Relaxed crystal structures

LiZnBN2 (I-4m2), relaxed in r2SCAN:
{"group": "I-4m2", "cell": {"a": 3.647, "c": 9.016}, "sites": [["B", "2a", 0, 0, 0], ["N", "4e", 0, 0, 0.1481], ["Zn", "2c", 0, 0.5, 0.25], ["Li", "2d", 0, 0.5, 0.75]]}

Zn2Si2BN5 (P21), relaxed in r2SCAN:
{"group": "P2_1", "cell": {"a": 5.28, "b": 4.802, "c": 7.768, "beta": 110}, "sites": [["B", "2a", 0.7519, 0, 0.7967], ["Zn", "2a", 0.3371, 0.0104, -0.0002], ["Si", "2a", 0.9324, 0.015, 0.1848], ["Si", "2a", 0.5206, 0.0024, 0.3957], ["Zn", "2a", 0.1354, 0.0039, 0.6006], ["N", "2a", 0.7518, 0.3445, 0.7722], ["N", "2a", 0.3044, 0.4254, 0.025], ["N", "2a", 0.983, 0.3702, 0.2008], ["N", "2a", 0.4834, 0.3729, 0.3909], ["N", "2a", 0.1814, 0.4197, 0.6365]]}

Zn3N2 (P6/mmm), relaxed in r2SCAN:
{"group": "P6/mmm", "cell": {"a": 6.2, "c": 4.093}, "sites": [["N", "2c", "1/3", "2/3", 0], ["Zn", "3f", 0.5, 0, 0]]}

Zn2Si2BN5 (C2), relaxed in r2SCAN:
{"group": "I2", "cell": {"a": 6.78, "b": 4.235, "c": 6.427, "beta": 86.09}, "sites": [["B", "2a", 0, 0, 0], ["Zn", "4c", 0.2011, -0.0185, 0.3949], ["Si", "4c", 0.3958, -0.0248, 0.7929], ["N", "4c", 0.0643, 0.2115, 0.1795], ["N", "4c", 0.1774, 0.7712, 0.8871], ["N", "2b", 0.5, 0.1552, 0]]}

Zn2Si2BN5 (P21), relaxed in r2SCAN:
{"group": "P2_1", "cell": {"a": 4.995, "b": 4.876, "c": 8.024, "beta": 108.62}, "sites": [["B", "2a", 0.7141, 0, 0.8038], ["Si", "2a", 0.328, -0.0172, -0.0027], ["Zn", "2a", 0.9442, -0.008, 0.1988], ["Zn", "2a", 0.5246, -0.0038, 0.401], ["Si", "2a", 0.1336, -0.0059, 0.6089], ["N", "2a", 0.7131, 0.3177, 0.8266], ["N", "2a", 0.3569, 0.3493, 0.03], ["N", "2a", 0.9601, 0.4097, 0.1975], ["N", "2a", 0.5198, 0.4041, 0.3626], ["N", "2a", 0.0875, 0.3422, 0.5766]]}
